Crystal record: NaCaCl3 (R3c)

This crystal was derived from LiCaCl3 (R3c; itself a constructed crystal) by replacing Li by Na.

We optimised the atoms and lattice with plane-wave HSE06 in VASP, keeping the symmetry. We then ran r2SCAN+D3(BJ) (GPAW) on the result. For comparison we relaxed it with r2SCAN (VASP) and the machine-learned potential MACE-MPA-0.

Computing times, on virtual CPUs of a shared AMD EPYC server
Method | k-points | One run
HSE06 (VASP) | 3×3×3 | not given
r2SCAN (VASP) | 5×5×5 | not given
r2SCAN+D3(BJ) (GPAW) | 5×5×5 | 13 min on 4 CPUs
HLE17 (VASP) | 5×5×5 | not given
MN12-SX (VASP) | 3×3×3 | not given
HSE06+BSE (VASP) | 4×4×4 | not given
MACE-MPA-0 | n/a | under 1 s on 1 CPU
One run is the wall time to compute the 10-atom cell from scratch, at fixed geometry with those k-points, plus any analysis of its bands, orbitals and charges, which differs between methods. Semilocal runs correct the energies, forces and stresses of HSE06 (VASP) for a coarse k-mesh, and a single run's time leaves them out. The time of a method with +BSE in its name includes its semilocal bands and screening, but not the run whose gap it borrows.

The HSE06 k-mesh is coarse, which can put its gap about 0.05 eV off.

The crystal is trigonal (R3c). Its primitive cell in fractional coordinates:
a, b, c = 7.485, 7.485, 7.485 Å; α, β, γ = 55.85°, 55.85°, 55.85°
Na 0.0047 0.0047 0.0047
Na 0.5047 0.5047 0.5047
Cl 0.0889 0.4149 0.6949
Cl 0.4149 0.6949 0.0889
Cl 0.6949 0.0889 0.4149
Cl 0.1949 0.9149 0.5889
Cl 0.5889 0.1949 0.9149
Cl 0.9149 0.5889 0.1949
Ca 0.8047 0.8047 0.8047
Ca 0.3047 0.3047 0.3047

Na has 6 Cl at 2.78 to 2.91 Å; Ca has 6 Cl at 2.73 to 2.78 Å.

Band gap (eV): HSE06 gives 6.88, r2SCAN gives 6.35, r2SCAN+D3(BJ) gives 6.26
Formation energy (eV/atom): HSE06 gives −2.296, r2SCAN gives −2.464, MACE-MPA-0 gives −2.281
Volume per atom (Å³): HSE06 gives 26.80, r2SCAN gives 26.17, MACE-MPA-0 gives 27.41
Bulk modulus (GPa): MACE-MPA-0 gives 23
Harmonic-mean electron mass (m_e): HSE06 gives 0.418, r2SCAN gives 0.428
Harmonic-mean hole mass (m_e): HSE06 gives 1.42, r2SCAN gives 1.43

In HSE06 the gap is direct; the valence edge is mainly Cl p; the conduction edge is mainly Cl s and Na s. Excitons were added by the Bethe-Salpeter equation (HSE06+BSE, in VASP), on PBEsol bands moved rigidly to the gap of HSE06. In tests, such excitons' binding energies lay up to 35% above those of published calculations. The ions are held still. In a polar crystal their screening weakens the real binding, at times severalfold if it is well under 1 eV. The equation's k-mesh and limited bands can put its refractive index 5% off, or 10% near the absorption edge. HSE06's gap is often 1 to 3 eV too narrow in a wide-gap crystal, and about 1 eV in a thin film, which puts the excitons too low by as much, and an index up to 15% too high. In HSE06+BSE, the lowest direct exciton's binding energy is 0.90 eV, the lowest bright exciton's energy is 6.00 eV and the mean refractive index at 589 nm is 1.76. The binding energy counts from the smallest direct gap, and that exciton is dark or weak.

At 0 K, MACE-MPA-0 finds no imaginary vibration in a supercell of 80 atoms.